Relaxed structures: KGaCr2O8

In KGaCr2O8, one O atom in 24 (site 1 of 3) was replaced by N or S. All runs used one cell of 36 atoms, in which the atoms and the lattice relaxed.

KGaCr2O8 (C2/m), relaxed in r2SCAN+rVV10:
{"group": "C2/m", "cell": {"a": 8.349, "b": 5.442, "c": 7.565, "beta": 96.4}, "sites": [["Cr", "4i", 0.1177, 0.5, 0.2953], ["Ga", "2c", 0, 0, 0.5], ["K", "2a", 0, 0, 0], ["O", "4i", 0.1808, 0.5, 0.104], ["O", "4i", 0.2344, 0, 0.5441], ["O", "8j", 0.007, 0.2487, 0.3144]]}

KGaCr2O8 (C2/m), relaxed in HSE06:
{"group": "C2/m", "cell": {"a": 8.746, "b": 5.417, "c": 7.776, "beta": 93.52}, "sites": [["Cr", "4i", 0.1336, 0.5, 0.2961], ["Ga", "2c", 0, 0, 0.5], ["K", "2a", 0, 0, 0], ["O", "4i", 0.1868, 0.5, 0.1059], ["O", "4i", 0.2213, 0, 0.5652], ["O", "8j", 0.0295, 0.2495, 0.3226]]}

N substituting for O (site 1 of 3) in KGaCr2O8 (C2/m), 1 in 24, spin-polarized, relaxed in r2SCAN:
36
Lattice="-8.6095 -0.0002 0.0388 3.6667 -2.7225 7.6241 -4.3045 8.1692 0.02" pbc="T T T"
O -2.82 0.003 0.777
O -7.09 2.717 0.815
O -2.8 5.45 0.798
Cr -3.427 0.004 2.253
Cr -7.711 2.718 2.285
Cr -3.408 5.447 2.273
O -0.033 1.346 2.427
O -4.361 1.372 2.436
O -8.647 4.087 2.462
O -4.346 4.081 2.45
O -8.666 6.806 2.458
O -4.343 6.817 2.457
O -2.251 0.004 3.385
O -6.543 2.702 3.426
O -2.234 5.464 3.406
Ga -0.354 0.002 3.815
Ga -4.619 2.726 3.839
Ga -8.918 5.442 3.852
O -2.691 2.752 4.202
O -6.992 5.42 4.214
N -7.069 -0.001 4.51
O -4.82 -1.386 5.215
O -0.656 -1.342 5.224
O -0.652 1.346 5.221
O -4.819 1.382 5.216
O -9.19 4.08 5.229
O -4.889 4.09 5.215
Cr -1.554 2.739 5.37
Cr -5.862 5.433 5.39
Cr -5.723 -0.002 5.503
O -2.193 2.774 6.831
O -6.51 5.398 6.847
O -6.343 -0.002 6.983
K -0.668 0.009 7.642
K -0.652 5.393 7.636
K -4.945 2.768 7.656

N substituting for O (site 1 of 3) in KGaCr2O8 (C2/m), 1 in 24, spin-polarized, relaxed in PBEsol:
36
Lattice="-8.6671 -0.0006 -0.0239 3.7468 -2.7217 7.669 -4.3329 8.1655 -0.012" pbc="T T T"
K -4.362 2.727 -0.012
O -2.792 -0.001 0.754
O -7.097 2.713 0.757
O -2.777 5.45 0.772
Cr -3.399 0.003 2.234
Cr -7.718 2.716 2.231
Cr -3.386 5.445 2.25
O 0.016 1.342 2.434
O -4.334 1.375 2.409
O -8.656 4.089 2.402
O -4.326 4.075 2.421
O -8.67 6.799 2.402
O -4.321 6.817 2.432
O -2.218 0.003 3.364
O -6.546 2.703 3.37
O -2.208 5.459 3.383
Ga -0.318 0.002 3.826
Ga -4.622 2.725 3.811
Ga -8.95 5.438 3.793
O -2.692 2.749 4.208
O -7.023 5.418 4.189
N -7.108 -0.001 4.488
O -4.858 -1.388 5.186
O -0.65 -1.339 5.236
O -0.646 1.341 5.234
O -4.855 1.383 5.186
O -9.242 4.08 5.174
O -4.912 4.084 5.19
Cr -1.55 2.738 5.375
Cr -5.887 5.43 5.362
Cr -5.766 -0.002 5.468
O -2.192 2.776 6.839
O -6.537 5.393 6.823
O -6.387 0 6.958
K -4.924 2.773 7.637
K -0.601 5.385 7.651

N substituting for O (site 1 of 3) in KGaCr2O8 (C2/m), 1 in 24, spin-polarized, relaxed in r2SCAN+rVV10:
36
Lattice="-8.4301 0.0001 0.1234 3.5148 -2.7233 7.4673 -4.2151 8.1719 0.0624" pbc="T T T"
O -2.798 0.004 0.784
O -2.769 5.445 0.807
O -6.967 2.726 0.865
Cr -3.438 0.005 2.246
Cr -7.625 2.721 2.318
Cr -3.413 5.447 2.266
O -0.129 1.348 2.354
O -4.374 1.371 2.417
O -4.353 4.082 2.431
O -4.351 6.816 2.429
O -8.563 4.089 2.483
O -8.589 6.81 2.482
O -2.294 0.005 3.411
O -2.274 5.468 3.436
O -6.494 2.7 3.497
Ga -0.387 0.002 3.75
Ga -4.562 2.726 3.829
Ga -8.77 5.445 3.882
O -2.625 2.752 4.101
O -6.837 5.424 4.157
N -6.91 -0.001 4.458
O -4.691 -1.387 5.21
O -0.622 -1.341 5.172
O -0.617 1.346 5.166
O -4.691 1.385 5.214
O -4.766 4.094 5.207
Cr -1.521 2.738 5.302
O -8.977 4.079 5.263
Cr -5.74 5.437 5.366
Cr -5.595 -0.002 5.487
O -2.192 2.774 6.75
O -6.421 5.402 6.808
O -6.26 -0.003 6.949
K -0.715 0.011 7.527
K -0.721 5.395 7.517
K -4.917 2.768 7.585

S substituting for O (site 1 of 3) in KGaCr2O8 (C2/m), 1 in 24, relaxed in r2SCAN:
36
Lattice="-8.7241 0.0012 -0.0465 3.7938 -2.7343 7.6485 -4.3631 8.208 -0.0211" pbc="T T T"
K -8.766 5.549 -0.027
K -4.384 8.126 0.011
O -2.872 0.001 0.746
O -7.173 2.748 0.744
O -2.848 5.469 0.762
Cr -3.458 0.006 2.228
Cr -7.792 2.769 2.212
Cr -3.441 5.437 2.243
O -4.386 1.372 2.428
O -0.049 1.423 2.44
O -4.344 4.047 2.415
O -8.698 4.16 2.387
O -8.75 6.849 2.417
O -4.425 6.775 2.439
O -2.278 0.008 3.361
O -6.605 2.728 3.351
O -2.239 5.475 3.364
S -6.823 -0.002 3.849
Ga -0.435 0.007 3.818
Ga -4.654 2.73 3.826
Ga -9.009 5.476 3.8
O -2.698 2.773 4.186
O -7.058 5.44 4.164
O -9.309 4.102 5.134
O -0.658 -1.345 5.212
O -0.656 1.355 5.21
O -4.943 4.115 5.155
O -4.723 -1.413 5.269
O -4.724 1.411 5.268
Cr -5.921 5.46 5.329
Cr -1.562 2.755 5.351
Cr -5.612 -0.002 5.472
O -2.203 2.797 6.81
O -6.562 5.413 6.789
O -6.398 -0.001 6.855
K -0.545 0.004 7.624

S substituting for O (site 1 of 3) in KGaCr2O8 (C2/m), 1 in 24, relaxed in PBEsol:
36
Lattice="-8.7448 0.0011 -0.1003 3.8497 -2.7337 7.6933 -4.3734 8.2064 -0.048" pbc="T T T"
K -8.771 5.556 -0.075
K -4.4 8.113 -0.022
O -2.846 0.001 0.732
O -7.135 2.768 0.714
O -2.799 5.448 0.756
Cr -3.429 0.007 2.219
Cr -7.774 2.775 2.178
Cr -3.411 5.43 2.234
O -8.686 4.166 2.348
O -4.364 1.372 2.418
O -0.005 1.42 2.434
O -4.32 4.039 2.405
O -8.739 6.849 2.377
O -4.392 6.776 2.406
O -2.241 0.008 3.348
O -6.601 2.713 3.334
O -2.223 5.489 3.372
S -6.794 -0.001 3.757
Ga -0.391 0.007 3.82
Ga -4.647 2.728 3.819
Ga -9.011 5.478 3.762
O -7.056 5.449 4.143
O -2.688 2.764 4.199
O -4.947 4.112 5.15
O -0.629 -1.342 5.218
O -0.626 1.352 5.216
O -0.574 4.102 5.197
O -4.741 -1.415 5.259
O -4.744 1.413 5.263
Cr -5.917 5.467 5.309
Cr -5.641 -0.003 5.427
Cr -1.544 2.747 5.359
O -6.481 -0.006 6.781
O -2.185 2.78 6.823
O -6.566 5.434 6.77
K -0.51 0.004 7.643

S substituting for O (site 1 of 3) in KGaCr2O8 (C2/m), 1 in 24, relaxed in r2SCAN+rVV10:
36
Lattice="-8.5551 0.0009 0.0505 3.636 -2.7356 7.4883 -4.2784 8.2104 0.0268" pbc="T T T"
K -4.261 2.734 0.029
K -8.608 5.549 0.062
K -4.29 8.134 0.063
O -2.813 -0.002 0.763
O -7.085 2.74 0.791
O -2.837 5.479 0.767
Cr -3.446 0.004 2.225
Cr -3.456 5.44 2.238
Cr -7.724 2.77 2.252
O -4.376 1.371 2.404
O -0.154 1.43 2.382
O -4.355 4.047 2.398
O -8.625 4.164 2.419
O -8.656 6.849 2.444
O -4.445 6.772 2.43
O -2.317 0.007 3.41
O -6.557 2.728 3.412
O -2.277 5.479 3.385
S -6.7 -0.001 3.793
Ga -0.461 0.008 3.778
Ga -4.601 2.727 3.813
Ga -8.876 5.48 3.84
O -2.645 2.767 4.105
O -6.923 5.447 4.137
O -0.627 -1.351 5.173
O -0.626 1.359 5.172
O -9.115 4.102 5.183
O -4.832 4.116 5.151
O -4.641 -1.412 5.26
O -4.638 1.408 5.253
Cr -1.536 2.756 5.298
Cr -5.808 5.459 5.325
Cr -5.531 -0.001 5.451
O -2.205 2.803 6.743
O -6.354 0.005 6.812
O -6.469 5.406 6.776

S substituting for O (site 1 of 3) in KGaCr2O8 (C2/m), 1 in 24, relaxed in HSE06:
36
Lattice="-8.9252 0.0011 -0.1839 4.0007 -2.721 7.8262 -4.4636 8.1689 -0.0895" pbc="T T T"
K -8.953 5.514 -0.153
K -4.494 8.085 -0.064
O -2.958 0.009 0.709
O -7.258 2.755 0.685
O -2.852 5.413 0.755
Cr -7.85 2.756 2.145
Cr -3.458 0.009 2.204
Cr -3.404 5.408 2.234
O -8.814 1.414 2.315
O -8.759 4.128 2.334
O -4.368 1.361 2.446
O -4.31 4.039 2.436
O -4.366 6.746 2.424
O -8.829 6.823 2.356
O -2.209 0.009 3.239
O -6.65 2.715 3.242
O -2.18 5.449 3.302
Ga -9.159 5.447 3.723
Ga -0.4 0.006 3.845
Ga -4.71 2.722 3.829
S -6.967 -0.005 3.896
O -7.21 5.406 4.194
O -2.756 2.771 4.298
O -5.084 4.102 5.141
O -0.696 -1.339 5.228
O -0.692 1.352 5.223
O -0.621 4.077 5.222
O -4.83 -1.404 5.251
O -4.837 1.4 5.259
Cr -6.052 5.439 5.31
Cr -1.587 2.74 5.401
Cr -5.718 -0.005 5.46
O -6.46 -0.012 6.848
O -6.657 5.416 6.766
O -2.175 2.766 6.864
K -0.431 0.015 7.721
